Relaxed structures from a DFT study of an adlayer of Cp on Si-terminated TaSi2(10-12)

They can include metastable forms and reference structures, such as a clean host or a free molecule. Learned potentials proposed many of the starting structures, and made any amorphous part.

A slab (C35H35Si80Ta36), relaxed in rev-vdW-DF2 with the first 60 atoms held:
186
Lattice="14.3049 0 0 -1.4219 14.2341 0 0 0 25" pbc="T T F"
Si 10.787 1.638 6
Si 6.519 2.264 6.038
Si -0.297 5.197 6
Si 9.74 5.822 6.038
Si 2.923 8.755 6
Si 12.961 9.381 6.038
Si 6.144 12.314 6
Si 1.877 12.939 6.038
Si 13.721 0.529 6.488
Si 2.636 4.087 6.488
Si 5.857 7.646 6.488
Si 9.078 11.204 6.488
Ta 8.317 0.564 6.88
Si 4.068 1.101 6.86
Ta 11.538 4.123 6.88
Si 7.289 4.66 6.86
Ta 0.454 7.681 6.88
Si 10.509 8.218 6.86
Ta 3.675 11.24 6.88
Si -0.575 11.777 6.86
Ta 0.257 3.004 7.31
Ta 3.478 6.563 7.31
Ta 6.698 10.121 7.31
Ta 9.919 13.68 7.31
Ta 1.67 0.107 7.74
Ta 4.891 3.665 7.74
Ta 8.112 7.224 7.74
Ta 11.332 10.782 7.74
Si 9.069 3.049 7.759
Si 12.289 6.607 7.759
Si 1.205 10.166 7.759
Si 4.426 13.724 7.759
Si 12.182 1.921 8.132
Si 1.098 5.48 8.132
Si 4.319 9.038 8.132
Si 7.539 12.597 8.132
Si 6.761 2.045 8.581
Si 2.493 2.671 8.62
Si 9.981 5.604 8.581
Si 5.714 6.229 8.62
Si 13.202 9.162 8.581
Si 8.935 9.788 8.62
Si 2.118 12.721 8.581
Si 12.156 13.346 8.62
Si 9.695 0.936 9.069
Si 12.915 4.494 9.069
Si 1.831 8.053 9.069
Si 5.052 11.611 9.069
Si 0.042 1.508 9.442
Si 3.263 5.067 9.442
Si 6.483 8.625 9.442
Si 9.704 12.184 9.442
Ta 4.291 0.971 9.461
Ta 7.512 4.53 9.461
Ta 10.733 8.088 9.461
Ta -0.351 11.647 9.461
Ta 10.536 3.411 9.891
Ta -0.548 6.97 9.891
Ta 2.672 10.528 9.891
Ta 5.893 14.087 9.891
Ta 11.956 0.529 10.307
Si 5.058 3.461 10.308
Ta 0.868 4.09 10.298
Si 8.266 7.031 10.302
Ta 4.088 7.645 10.308
Si 11.506 10.565 10.318
Ta 7.305 11.208 10.307
Si 0.394 14.14 10.31
Si 8.189 2.312 10.691
Si 11.4 5.89 10.678
Si 0.318 9.444 10.71
Si 3.539 13.009 10.674
Si 12.778 3.092 11.155
Si 1.703 6.691 11.162
Si 9.14 9.569 11.21
Si 4.918 10.207 11.152
Si 8.148 13.812 11.173
Si 2.679 2.478 11.319
Si 5.902 6.031 11.303
Si 12.33 13.127 11.335
Si 8.883 4.94 11.694
Si 12.109 8.487 11.731
Si 0.993 12.04 11.698
Si 5.657 1.35 11.75
Ta 0.265 1.416 12.008
Ta 3.516 4.995 11.989
Ta 6.713 8.532 12.004
Ta 9.925 12.073 12.01
Si 10.385 1.895 12.169
Si 13.609 5.469 12.21
Si 2.527 9.006 12.19
Si 5.769 12.554 12.211
Ta 3.334 0.217 12.337
Ta 6.559 3.778 12.344
Ta 9.774 7.354 12.348
Ta 12.959 10.893 12.43
Ta 11.147 4.465 12.78
Ta 3.274 11.576 12.761
Si 12.177 0.331 12.939
Ta 7.916 0.919 12.901
Si 1.017 3.792 12.898
Si 4.351 7.435 12.949
Ta 0.07 8.014 12.897
Si 7.545 10.853 12.923
Si 4.197 2.801 13.25
Si 7.455 6.31 13.23
Si 10.515 9.773 13.212
Si -0.396 13.44 13.242
Si 8.888 3.334 13.517
Si 12.049 6.822 13.541
Si 1.027 10.454 13.529
Si 4.207 13.896 13.535
Si 1.718 6.017 13.569
Si 8.086 13.101 13.561
Si 12.805 2.662 13.744
Si 4.93 9.785 13.718
H 11.381 12.317 14.642
H 2.414 2.928 14.853
H 2.846 0.322 15.036
C 12.375 12.061 14.994
C 3.419 2.521 15.077
C -0.833 13.051 15.148
C 9.056 0.679 15.221
H 9.686 1.564 15.174
C 7.337 6.013 15.191
C 1.183 7.74 15.237
H 1.774 8.654 15.216
H 6.431 6.618 15.383
C 3.42 1.112 15.521
H 6.418 3.951 15.504
C 1.826 6.408 15.488
C 8.227 13.558 15.469
H -1.136 14.049 15.501
H 8.97 7.541 15.639
C -0.165 7.637 15.64
C 12.74 10.893 15.639
C 7.714 0.639 15.652
H 7.051 1.499 15.737
C 13.112 2.78 15.711
H 13.408 3.84 15.696
C 7.255 4.621 15.686
H 13.455 8.472 15.735
C 5.222 9.927 15.68
H 12.108 10.009 15.724
H 5.509 10.99 15.673
H 2.87 6.384 15.82
C 8.582 6.536 15.8
H 9.275 13.495 15.785
H 7.253 8.968 15.97
C 0.169 12.354 15.957
H 0.833 1.838 16.146
C 4.18 3.233 16.119
H 4.337 4.311 16.133
H 10.907 3.052 16.171
C 0.803 5.626 16.18
C -0.37 6.333 16.226
H 3.03 10.171 16.223
C -0.273 11.083 16.24
C 7.188 12.825 16.191
C 6.203 8.994 16.255
H 1.124 12.774 16.267
C 6.047 13.582 16.253
C 14.07 1.865 16.358
C 11.823 2.505 16.385
C 3.956 9.621 16.383
C 8.343 4.364 16.483
H 0.962 4.61 16.54
C 9.168 5.547 16.54
H 7.307 11.804 16.55
H 12.984 5.974 16.619
C 4.179 1.002 16.655
H 5.09 13.262 16.665
H 0.269 10.335 16.82
C 4.646 2.321 17.027
H 8.55 3.424 16.995
H 10.107 5.628 17.088
C 5.564 8.176 17.147
H 4.384 0.085 17.208
C 4.17 8.566 17.226
C 13.395 1.089 17.262
C 12 1.48 17.271
H 6.019 7.358 17.706
H 13.825 0.295 17.873
H 11.228 1.028 17.895
H 5.257 2.543 17.902
H 3.422 8.091 17.861

A slab (C40H40Si80Ta36), relaxed in rev-vdW-DF2 with the first 60 atoms held:
196
Lattice="14.3049 0 0 -1.4219 14.2341 0 0 0 25" pbc="T T F"
Si 10.787 1.638 6
Si 6.519 2.264 6.038
Si -0.297 5.197 6
Si 9.74 5.822 6.038
Si 2.923 8.755 6
Si 12.961 9.381 6.038
Si 6.144 12.314 6
Si 1.877 12.939 6.038
Si 13.721 0.529 6.488
Si 2.636 4.087 6.488
Si 5.857 7.646 6.488
Si 9.078 11.204 6.488
Ta 8.317 0.564 6.88
Si 4.068 1.101 6.86
Ta 11.538 4.123 6.88
Si 7.289 4.66 6.86
Ta 0.454 7.681 6.88
Si 10.509 8.218 6.86
Ta 3.675 11.24 6.88
Si -0.575 11.777 6.86
Ta 0.257 3.004 7.31
Ta 3.478 6.563 7.31
Ta 6.698 10.121 7.31
Ta 9.919 13.68 7.31
Ta 1.67 0.107 7.74
Ta 4.891 3.665 7.74
Ta 8.112 7.224 7.74
Ta 11.332 10.782 7.74
Si 9.069 3.049 7.759
Si 12.289 6.607 7.759
Si 1.205 10.166 7.759
Si 4.426 13.724 7.759
Si 12.182 1.921 8.132
Si 1.098 5.48 8.132
Si 4.319 9.038 8.132
Si 7.539 12.597 8.132
Si 6.761 2.045 8.581
Si 2.493 2.671 8.62
Si 9.981 5.604 8.581
Si 5.714 6.229 8.62
Si 13.202 9.162 8.581
Si 8.935 9.788 8.62
Si 2.118 12.721 8.581
Si 12.156 13.346 8.62
Si 9.695 0.936 9.069
Si 12.915 4.494 9.069
Si 1.831 8.053 9.069
Si 5.052 11.611 9.069
Si 0.042 1.508 9.442
Si 3.263 5.067 9.442
Si 6.483 8.625 9.442
Si 9.704 12.184 9.442
Ta 4.291 0.971 9.461
Ta 7.512 4.53 9.461
Ta 10.733 8.088 9.461
Ta -0.351 11.647 9.461
Ta 10.536 3.411 9.891
Ta -0.548 6.97 9.891
Ta 2.672 10.528 9.891
Ta 5.893 14.087 9.891
Ta 11.951 0.527 10.3
Si 5.05 3.442 10.31
Ta 0.868 4.089 10.303
Si 8.27 7.013 10.297
Ta 4.081 7.639 10.29
Si 11.498 10.563 10.306
Ta 7.311 11.204 10.311
Si 0.408 14.143 10.291
Si 8.174 2.311 10.7
Si 11.411 5.896 10.677
Si 0.307 9.425 10.698
Si 3.557 13.006 10.68
Si 12.779 3.095 11.136
Si 4.922 10.206 11.143
Si 5.902 6.006 11.239
Si 1.706 6.665 11.15
Si 8.154 13.784 11.155
Si 2.685 2.481 11.31
Si 9.129 9.58 11.264
Si 12.349 13.139 11.272
Si 5.685 1.371 11.725
Si 8.842 4.931 11.771
Si 12.101 8.496 11.763
Si 1 12.054 11.757
Ta 0.266 1.442 11.995
Ta 3.514 4.966 11.997
Ta 6.698 8.529 11.999
Ta 9.968 12.092 12.002
Si 10.416 1.876 12.186
Si 13.607 5.446 12.214
Si 2.549 8.988 12.187
Si 5.777 12.53 12.223
Ta 3.353 0.218 12.308
Ta 9.77 7.339 12.342
Ta 6.527 3.799 12.432
Ta 12.985 10.918 12.413
Ta 11.165 4.475 12.744
Ta 7.947 0.867 12.849
Ta 3.318 11.567 12.763
Si 12.213 0.305 12.931
Si 1.074 3.774 12.917
Si 4.342 7.393 12.898
Ta 0.075 8 12.869
Si 7.58 10.813 12.935
Si 7.369 6.375 13.185
Si -0.441 13.538 13.169
Si 4.175 2.736 13.309
Si 10.596 9.883 13.297
Si 12.054 6.813 13.544
Si 4.208 13.927 13.494
Si 8.841 3.255 13.577
Si 1.675 6 13.573
Si 0.965 10.383 13.564
Si 8.065 13.054 13.566
Si 12.814 2.695 13.713
Si 4.923 9.735 13.738
C 7.066 3.943 14.758
C -0.659 11.285 14.797
C 6.779 5.426 14.852
C -0.802 12.789 14.938
H 2.537 2.384 15.021
H 5.716 5.67 14.979
C 9.041 0.553 15.183
H 9.755 1.371 15.152
C 3.617 2.545 15.218
H 6.287 3.283 15.159
C 1.175 7.751 15.205
H 1.841 8.61 15.189
H 12.824 10.671 15.178
H 12.496 13.15 15.202
H 11.597 9.153 15.305
C 10.591 9.617 15.259
C 8.427 3.761 15.436
H 9.477 7.665 15.447
C 0.693 10.95 15.425
C 7.673 0.625 15.53
C 1.745 6.397 15.481
C 8.091 13.396 15.48
H 7.068 1.523 15.618
C -0.177 7.733 15.615
C 13.088 2.714 15.682
H 3.604 4.764 15.674
H -0.807 8.61 15.741
C 5.243 9.52 15.701
H 6.314 9.794 15.72
H 4.183 0.41 15.776
H 13.404 3.766 15.753
C 7.751 5.947 15.844
C 9.576 8.687 15.799
C 0.318 13.213 15.815
H 0.779 1.683 15.926
H 2.768 6.383 15.863
H 9.103 13.258 15.873
C 4.237 1.466 16.029
C 3.898 3.774 16
H 11.032 11.748 15.968
C 1.171 12.191 16.043
H 8.57 2.868 16.057
C 8.711 5.031 16.112
H 5.488 7.286 16.054
H 0.771 10.055 16.053
C 10.439 10.842 16.083
C 6.946 12.75 16.129
C 5.878 13.602 16.136
H 1.892 0.002 16.152
C 14.03 1.709 16.193
H 10.898 2.98 16.226
C 0.684 5.68 16.19
C -0.448 6.448 16.226
H 7.714 6.967 16.219
H 4.254 11.501 16.201
C 11.805 2.39 16.343
C 4.955 8.199 16.298
C 4.321 10.438 16.413
H 6.949 11.725 16.49
H 4.884 13.392 16.526
H 0.799 4.667 16.575
H 12.89 6.152 16.633
H 2.087 12.252 16.63
H 9.568 5.189 16.767
C 8.886 9.307 16.799
C 13.356 0.839 17.005
C 9.429 10.642 16.976
C 11.974 1.264 17.099
C 4.829 2.017 17.13
C 4.624 3.453 17.109
C 3.959 8.33 17.223
C 3.55 9.719 17.279
H 8.077 8.882 17.395
H 12.356 14.201 17.506
H 11.203 0.764 17.686
H 9.079 11.363 17.716
H 5.015 4.154 17.847
H 3.531 7.529 17.827
H 5.369 1.474 17.905
H 2.754 10.111 17.912

A slab (C40H40Si80Ta36), relaxed in rev-vdW-DF2 with the first 60 atoms held:
196
Lattice="14.3049 0 0 -1.4219 14.2341 0 0 0 25" pbc="T T F"
Si 10.787 1.638 6
Si 6.519 2.264 6.038
Si -0.297 5.197 6
Si 9.74 5.822 6.038
Si 2.923 8.755 6
Si 12.961 9.381 6.038
Si 6.144 12.314 6
Si 1.877 12.939 6.038
Si 13.721 0.529 6.488
Si 2.636 4.087 6.488
Si 5.857 7.646 6.488
Si 9.078 11.204 6.488
Ta 8.317 0.564 6.88
Si 4.068 1.101 6.86
Ta 11.538 4.123 6.88
Si 7.289 4.66 6.86
Ta 0.454 7.681 6.88
Si 10.509 8.218 6.86
Ta 3.675 11.24 6.88
Si -0.575 11.777 6.86
Ta 0.257 3.004 7.31
Ta 3.478 6.563 7.31
Ta 6.698 10.121 7.31
Ta 9.919 13.68 7.31
Ta 1.67 0.107 7.74
Ta 4.891 3.665 7.74
Ta 8.112 7.224 7.74
Ta 11.332 10.782 7.74
Si 9.069 3.049 7.759
Si 12.289 6.607 7.759
Si 1.205 10.166 7.759
Si 4.426 13.724 7.759
Si 12.182 1.921 8.132
Si 1.098 5.48 8.132
Si 4.319 9.038 8.132
Si 7.539 12.597 8.132
Si 6.761 2.045 8.581
Si 2.493 2.671 8.62
Si 9.981 5.604 8.581
Si 5.714 6.229 8.62
Si 13.202 9.162 8.581
Si 8.935 9.788 8.62
Si 2.118 12.721 8.581
Si 12.156 13.346 8.62
Si 9.695 0.936 9.069
Si 12.915 4.494 9.069
Si 1.831 8.053 9.069
Si 5.052 11.611 9.069
Si 0.042 1.508 9.442
Si 3.263 5.067 9.442
Si 6.483 8.625 9.442
Si 9.704 12.184 9.442
Ta 4.291 0.971 9.461
Ta 7.512 4.53 9.461
Ta 10.733 8.088 9.461
Ta -0.351 11.647 9.461
Ta 10.536 3.411 9.891
Ta -0.548 6.97 9.891
Ta 2.672 10.528 9.891
Ta 5.893 14.087 9.891
Ta 11.952 0.523 10.305
Si 5.052 3.446 10.318
Ta 0.871 4.092 10.309
Si 8.268 7.012 10.298
Ta 4.077 7.642 10.288
Si 11.495 10.577 10.305
Ta 7.309 11.206 10.309
Si 0.404 14.151 10.298
Si 8.174 2.312 10.702
Si 11.41 5.898 10.678
Si 0.321 9.432 10.683
Si 3.55 13 10.676
Si 12.789 3.086 11.14
Si 5.891 6.006 11.22
Si 1.699 6.687 11.156
Si 4.916 10.212 11.159
Si 8.151 13.79 11.162
Si 2.682 2.48 11.32
Si 9.127 9.579 11.264
Si 12.344 13.153 11.312
Si 5.681 1.379 11.733
Si 12.091 8.476 11.748
Si 1.022 12.059 11.686
Si 8.848 4.926 11.775
Ta 0.279 1.421 12.016
Ta 3.498 4.98 11.998
Ta 6.686 8.527 12
Ta 9.961 12.094 11.999
Si 10.421 1.874 12.197
Si 13.614 5.465 12.223
Si 2.534 8.995 12.17
Si 5.784 12.536 12.223
Ta 3.348 0.217 12.316
Ta 9.758 7.339 12.348
Ta 13.003 10.897 12.327
Ta 6.526 3.818 12.446
Ta 11.173 4.475 12.736
Ta 7.944 0.868 12.849
Ta 3.287 11.571 12.784
Si 1.069 3.788 12.93
Si 4.328 7.401 12.899
Ta 0.054 8.048 12.888
Si 7.567 10.814 12.933
Si 12.212 0.301 12.954
Si 7.355 6.364 13.155
Si -0.398 13.444 13.225
Si 4.176 2.761 13.305
Si 10.619 9.88 13.27
Si 12.044 6.82 13.546
Si 1.029 10.447 13.492
Si 4.203 13.909 13.486
Si 8.858 3.247 13.578
Si 1.669 6.041 13.566
Si 8.07 13.059 13.57
Si 12.837 2.704 13.713
Si 4.854 9.701 13.761
C 7.011 3.894 14.774
C 6.715 5.372 14.797
H 5.659 5.637 14.936
H 2.574 2.31 15.019
C 9.001 0.546 15.186
H 9.708 1.37 15.187
C 3.632 2.577 15.216
H 6.243 3.241 15.2
C 1.126 7.893 15.204
H 1.751 8.788 15.23
C 10.596 9.636 15.236
H 12.756 10.92 15.207
C -0.708 13.027 15.154
H 11.642 9.279 15.311
H 12.648 13.579 15.279
C 8.387 3.75 15.425
C 7.624 0.605 15.508
C 1.733 6.545 15.458
H 9.678 7.585 15.482
C -0.752 11.594 15.506
C 8.059 13.392 15.483
H 7.022 1.502 15.608
H 3.369 4.788 15.628
C -0.217 7.828 15.63
C 13.051 2.81 15.695
H 13.35 3.869 15.73
C 7.73 5.958 15.71
C 5.179 9.512 15.723
H 6.228 9.864 15.734
H 4.429 0.529 15.82
H 2.764 6.557 15.825
C 9.678 8.622 15.805
H 13.436 8.689 15.751
H 2.187 0.343 15.922
H 10.823 11.815 15.886
H 9.061 13.271 15.906
C 0.442 13.542 15.918
C 3.773 3.845 15.973
C 8.688 5.052 16.021
H 7.721 7.009 15.989
C 10.319 10.861 16.029
C 4.357 1.589 16.055
H 0.746 1.833 16.101
H 8.551 2.883 16.078
H 10.834 3.057 16.112
H 5.598 7.301 16.079
C 6.906 12.731 16.106
C 5.831 13.571 16.099
C 0.703 5.799 16.188
C -0.447 6.538 16.245
H 4.037 11.414 16.237
C 13.983 1.847 16.299
C 11.742 2.491 16.304
C 5.011 8.175 16.336
C 0.293 11.304 16.354
C 4.21 10.364 16.459
H 6.911 11.704 16.459
H 4.834 13.337 16.467
H 0.842 4.783 16.556
H 9.572 5.253 16.629
C 1.033 12.514 16.6
H 12.905 6.216 16.667
C 8.935 9.195 16.794
H 0.521 10.33 16.785
C 9.34 10.583 16.933
C 13.282 0.999 17.112
C 11.889 1.4 17.115
C 4.509 3.625 17.099
C 4.868 2.22 17.152
H 1.913 12.593 17.239
C 4.041 8.239 17.294
H 8.177 8.706 17.407
C 3.531 9.596 17.357
H 13.694 0.158 17.67
H 11.097 0.909 17.68
H 8.926 11.281 17.661
H 4.806 4.377 17.831
H 5.458 1.754 17.942
H 3.696 7.413 17.917
H 2.732 9.933 18.018

A slab (C40H40Si80Ta36), relaxed in rev-vdW-DF2 with the first 60 atoms held:
196
Lattice="14.3049 0 0 -1.4219 14.2341 0 0 0 25" pbc="T T F"
Si 10.787 1.638 6
Si 6.519 2.264 6.038
Si -0.297 5.197 6
Si 9.74 5.822 6.038
Si 2.923 8.755 6
Si 12.961 9.381 6.038
Si 6.144 12.314 6
Si 1.877 12.939 6.038
Si 13.721 0.529 6.488
Si 2.636 4.087 6.488
Si 5.857 7.646 6.488
Si 9.078 11.204 6.488
Ta 8.317 0.564 6.88
Si 4.068 1.101 6.86
Ta 11.538 4.123 6.88
Si 7.289 4.66 6.86
Ta 0.454 7.681 6.88
Si 10.509 8.218 6.86
Ta 3.675 11.24 6.88
Si -0.575 11.777 6.86
Ta 0.257 3.004 7.31
Ta 3.478 6.563 7.31
Ta 6.698 10.121 7.31
Ta 9.919 13.68 7.31
Ta 1.67 0.107 7.74
Ta 4.891 3.665 7.74
Ta 8.112 7.224 7.74
Ta 11.332 10.782 7.74
Si 9.069 3.049 7.759
Si 12.289 6.607 7.759
Si 1.205 10.166 7.759
Si 4.426 13.724 7.759
Si 12.182 1.921 8.132
Si 1.098 5.48 8.132
Si 4.319 9.038 8.132
Si 7.539 12.597 8.132
Si 6.761 2.045 8.581
Si 2.493 2.671 8.62
Si 9.981 5.604 8.581
Si 5.714 6.229 8.62
Si 13.202 9.162 8.581
Si 8.935 9.788 8.62
Si 2.118 12.721 8.581
Si 12.156 13.346 8.62
Si 9.695 0.936 9.069
Si 12.915 4.494 9.069
Si 1.831 8.053 9.069
Si 5.052 11.611 9.069
Si 0.042 1.508 9.442
Si 3.263 5.067 9.442
Si 6.483 8.625 9.442
Si 9.704 12.184 9.442
Ta 4.291 0.971 9.461
Ta 7.512 4.53 9.461
Ta 10.733 8.088 9.461
Ta -0.351 11.647 9.461
Ta 10.536 3.411 9.891
Ta -0.548 6.97 9.891
Ta 2.672 10.528 9.891
Ta 5.893 14.087 9.891
Ta 11.95 0.527 10.3
Si 5.05 3.442 10.308
Ta 0.868 4.089 10.302
Si 8.269 7.013 10.298
Ta 4.081 7.638 10.291
Si 11.498 10.563 10.306
Ta 7.311 11.204 10.31
Si 0.407 14.143 10.291
Si 8.175 2.311 10.698
Si 11.411 5.896 10.677
Si 0.308 9.425 10.698
Si 3.556 13.006 10.68
Si 12.778 3.096 11.137
Si 1.707 6.664 11.15
Si 4.922 10.206 11.142
Si 5.904 6.006 11.245
Si 8.154 13.785 11.155
Si 2.684 2.481 11.311
Si 9.13 9.581 11.264
Si 12.348 13.139 11.272
Si 5.684 1.369 11.723
Si 8.842 4.932 11.77
Si 12.102 8.497 11.762
Si 1 12.053 11.758
Ta 0.265 1.442 11.996
Ta 3.516 4.966 11.997
Ta 6.699 8.529 11.999
Ta 9.967 12.093 12.002
Si 10.415 1.877 12.186
Si 13.606 5.446 12.213
Si 2.549 8.988 12.188
Si 5.777 12.531 12.224
Ta 3.352 0.219 12.31
Ta 9.771 7.339 12.341
Ta 6.528 3.792 12.426
Ta 12.985 10.919 12.413
Ta 11.164 4.476 12.745
Ta 7.945 0.867 12.846
Ta 3.317 11.568 12.762
Si 12.211 0.306 12.932
Si 1.071 3.775 12.917
Si 4.343 7.392 12.9
Ta 0.075 7.999 12.869
Si 7.581 10.812 12.935
Si 7.373 6.377 13.192
Si -0.442 13.537 13.169
Si 4.175 2.735 13.308
Si 10.597 9.886 13.296
Si 12.054 6.813 13.543
Si 4.205 13.928 13.494
Si 8.838 3.254 13.577
Si 1.677 6.001 13.574
Si 0.965 10.382 13.566
Si 8.06 13.052 13.565
Si 12.812 2.696 13.715
Si 4.919 9.734 13.735
C 7.077 3.957 14.751
C -0.669 11.28 14.794
C 6.803 5.442 14.868
C -0.814 12.784 14.934
H 2.535 2.412 15.023
H 5.74 5.686 14.998
H 6.29 3.299 15.142
C 9.027 0.546 15.18
H 9.741 1.364 15.153
C 3.616 2.561 15.218
C 1.169 7.747 15.206
H 1.834 8.606 15.194
H 12.816 10.665 15.175
H 12.484 13.145 15.194
H 11.58 9.137 15.311
C 10.581 9.616 15.257
C 8.431 3.752 15.438
H 9.434 7.68 15.415
C 0.683 10.947 15.425
C 7.657 0.619 15.526
C 1.739 6.393 15.483
C 8.076 13.39 15.479
H 7.052 1.517 15.614
C -0.184 7.727 15.612
C 13.079 2.712 15.685
H 3.633 4.783 15.655
H -0.815 8.605 15.739
C 5.231 9.529 15.699
H 6.295 9.826 15.719
H 4.16 0.424 15.788
H 13.378 3.768 15.762
C 9.545 8.698 15.777
C 0.303 13.209 15.815
H 0.785 1.711 15.934
C 7.769 5.936 15.879
H 2.76 6.38 15.871
H 9.087 13.254 15.876
C 4.225 1.481 16.035
H 8.558 2.85 16.049
C 3.914 3.792 15.991
H 11.048 11.734 15.99
C 1.156 12.187 16.046
C 8.719 5.008 16.138
H 5.526 7.303 16.057
H 0.76 10.051 16.052
C 10.438 10.837 16.088
C 6.93 12.745 16.126
C 5.862 13.596 16.131
C 14.035 1.719 16.196
H 10.884 2.943 16.22
C 0.676 5.674 16.187
C -0.456 6.441 16.221
H 4.198 11.489 16.193
H 0.451 14.233 16.152
C 11.798 2.366 16.338
H 7.736 6.946 16.279
C 4.973 8.203 16.299
C 4.287 10.428 16.407
H 6.933 11.72 16.489
H 4.868 13.384 16.52
H 0.79 4.66 16.57
H 12.88 6.144 16.624
H 2.069 12.25 16.639
H 9.57 5.145 16.806
C 8.852 9.321 16.773
C 13.371 0.837 17.003
C 9.415 10.646 16.967
C 11.982 1.24 17.092
C 4.826 2.032 17.13
C 4.638 3.471 17.1
C 3.972 8.313 17.222
C 3.532 9.693 17.274
H 8.028 8.906 17.354
H 12.382 14.204 17.502
H 11.216 0.727 17.675
H 9.068 11.366 17.709
H 5.039 4.173 17.831
H 3.563 7.504 17.828
H 5.363 1.489 17.908
H 2.726 10.068 17.905

A slab (C40H40Si80Ta36), relaxed in rev-vdW-DF2 with the first 60 atoms held:
196
Lattice="14.3049 0 0 -1.4219 14.2341 0 0 0 25" pbc="T T F"
Si 10.787 1.638 6
Si 6.519 2.264 6.038
Si -0.297 5.197 6
Si 9.74 5.822 6.038
Si 2.923 8.755 6
Si 12.961 9.381 6.038
Si 6.144 12.314 6
Si 1.877 12.939 6.038
Si 13.721 0.529 6.488
Si 2.636 4.087 6.488
Si 5.857 7.646 6.488
Si 9.078 11.204 6.488
Ta 8.317 0.564 6.88
Si 4.068 1.101 6.86
Ta 11.538 4.123 6.88
Si 7.289 4.66 6.86
Ta 0.454 7.681 6.88
Si 10.509 8.218 6.86
Ta 3.675 11.24 6.88
Si -0.575 11.777 6.86
Ta 0.257 3.004 7.31
Ta 3.478 6.563 7.31
Ta 6.698 10.121 7.31
Ta 9.919 13.68 7.31
Ta 1.67 0.107 7.74
Ta 4.891 3.665 7.74
Ta 8.112 7.224 7.74
Ta 11.332 10.782 7.74
Si 9.069 3.049 7.759
Si 12.289 6.607 7.759
Si 1.205 10.166 7.759
Si 4.426 13.724 7.759
Si 12.182 1.921 8.132
Si 1.098 5.48 8.132
Si 4.319 9.038 8.132
Si 7.539 12.597 8.132
Si 6.761 2.045 8.581
Si 2.493 2.671 8.62
Si 9.981 5.604 8.581
Si 5.714 6.229 8.62
Si 13.202 9.162 8.581
Si 8.935 9.788 8.62
Si 2.118 12.721 8.581
Si 12.156 13.346 8.62
Si 9.695 0.936 9.069
Si 12.915 4.494 9.069
Si 1.831 8.053 9.069
Si 5.052 11.611 9.069
Si 0.042 1.508 9.442
Si 3.263 5.067 9.442
Si 6.483 8.625 9.442
Si 9.704 12.184 9.442
Ta 4.291 0.971 9.461
Ta 7.512 4.53 9.461
Ta 10.733 8.088 9.461
Ta -0.351 11.647 9.461
Ta 10.536 3.411 9.891
Ta -0.548 6.97 9.891
Ta 2.672 10.528 9.891
Ta 5.893 14.087 9.891
Ta 11.953 0.527 10.302
Si 5.054 3.446 10.307
Ta 0.869 4.091 10.302
Si 8.268 7.018 10.296
Ta 4.086 7.634 10.295
Si 11.501 10.572 10.312
Ta 7.31 11.204 10.305
Si 0.403 14.145 10.294
Si 8.176 2.313 10.694
Si 11.414 5.891 10.673
Si 0.31 9.425 10.694
Si 3.556 13.002 10.672
Si 12.779 3.098 11.139
Si 1.707 6.663 11.147
Si 4.921 10.213 11.144
Si 8.152 13.789 11.158
Si 2.682 2.483 11.315
Si 5.912 6.004 11.268
Si 9.134 9.588 11.274
Si 12.342 13.129 11.298
Si 5.685 1.37 11.721
Si 1.01 12.058 11.712
Si 8.847 4.936 11.759
Si 12.109 8.484 11.755
Ta 0.262 1.443 11.998
Ta 3.521 4.969 12.001
Ta 6.702 8.538 11.995
Ta 9.958 12.097 12.005
Si 10.417 1.872 12.181
Si 13.607 5.454 12.217
Si 2.563 8.97 12.178
Si 5.781 12.533 12.229
Ta 3.355 0.219 12.31
Ta 9.783 7.339 12.326
Ta 6.537 3.781 12.427
Ta 12.997 10.881 12.41
Ta 11.163 4.476 12.743
Ta 7.946 0.871 12.844
Ta 3.303 11.579 12.763
Si 12.206 0.305 12.938
Si 1.063 3.78 12.918
Si 4.355 7.389 12.913
Ta 0.082 8.014 12.878
Si 7.574 10.817 12.928
Si 7.409 6.394 13.199
Si -0.41 13.54 13.157
Si 4.177 2.735 13.311
Si 10.595 9.906 13.327
Si 12.048 6.815 13.544
Si 4.206 13.927 13.491
Si 8.843 3.249 13.571
Si 1.686 6.005 13.577
Si 1.012 10.407 13.561
Si 8.057 13.054 13.573
Si 12.802 2.686 13.718
Si 4.885 9.722 13.716
H 12.735 10.725 14.658
C 7.169 4.052 14.759
C -0.668 11.378 14.756
C 6.976 5.546 14.935
H 2.53 2.501 15.039
C -0.801 12.842 14.964
H 9.744 1.353 15.145
H 6.336 3.418 15.097
H 5.929 5.819 15.139
H 8.43 8.503 15.12
H 12.479 13.222 15.123
C 9.027 0.539 15.175
C 3.618 2.598 15.224
C 1.136 7.748 15.228
H 1.782 8.623 15.226
C 10.405 9.607 15.284
C 8.496 3.737 15.445
H 11.08 8.727 15.364
C 7.653 0.622 15.514
C 1.742 6.406 15.49
C 0.502 10.936 15.519
C 8.071 13.383 15.492
H 7.055 1.525 15.593
H 3.764 4.823 15.648
C -0.218 7.686 15.631
C 13.081 2.696 15.688
H 13.413 8.533 15.744
C 9.021 9.224 15.675
C 5.186 9.621 15.686
H 6.181 10.098 15.679
H 4.073 0.437 15.788
H 13.389 3.75 15.764
H 0.781 1.681 15.927
C 8.01 5.96 15.921
H 2.765 6.406 15.876
C 0.24 13.19 15.948
H 9.082 13.235 15.888
C 4.188 1.491 16.033
H 8.567 2.817 16.037
C 3.992 3.817 15.984
H 0.567 9.955 15.995
H 5.855 7.497 16.127
H 3.861 11.414 16.117
C 6.92 12.757 16.146
C 5.85 13.606 16.132
C 14.033 1.698 16.197
H 10.888 2.936 16.223
C 8.888 4.96 16.15
C 0.697 5.649 16.178
C -0.457 6.385 16.217
C 0.996 12.101 16.238
C 11.801 2.358 16.345
H 8.09 6.96 16.344
C 5.149 8.295 16.33
C 10.767 10.653 16.288
H 0.409 14.192 16.335
C 4.109 10.383 16.361
H 11.73 11.153 16.36
H 0.836 4.633 16.546
H 6.925 11.746 16.54
H 4.854 13.388 16.513
H 12.886 6.054 16.609
H 9.757 5.025 16.806
C 8.65 9.926 16.782
H 1.841 12.079 16.924
C 13.365 0.821 17.008
C 11.979 1.232 17.1
C 4.84 2.015 17.112
C 4.724 3.462 17.078
C 4.13 8.267 17.239
C 3.472 9.561 17.246
C 9.734 10.814 17.159
H 7.707 9.824 17.319
H 12.369 14.185 17.507
H 11.211 0.722 17.681
H 5.179 4.145 17.796
H 5.369 1.45 17.879
H 3.851 7.422 17.869
H 2.614 9.82 17.867
H 9.721 11.487 18.016
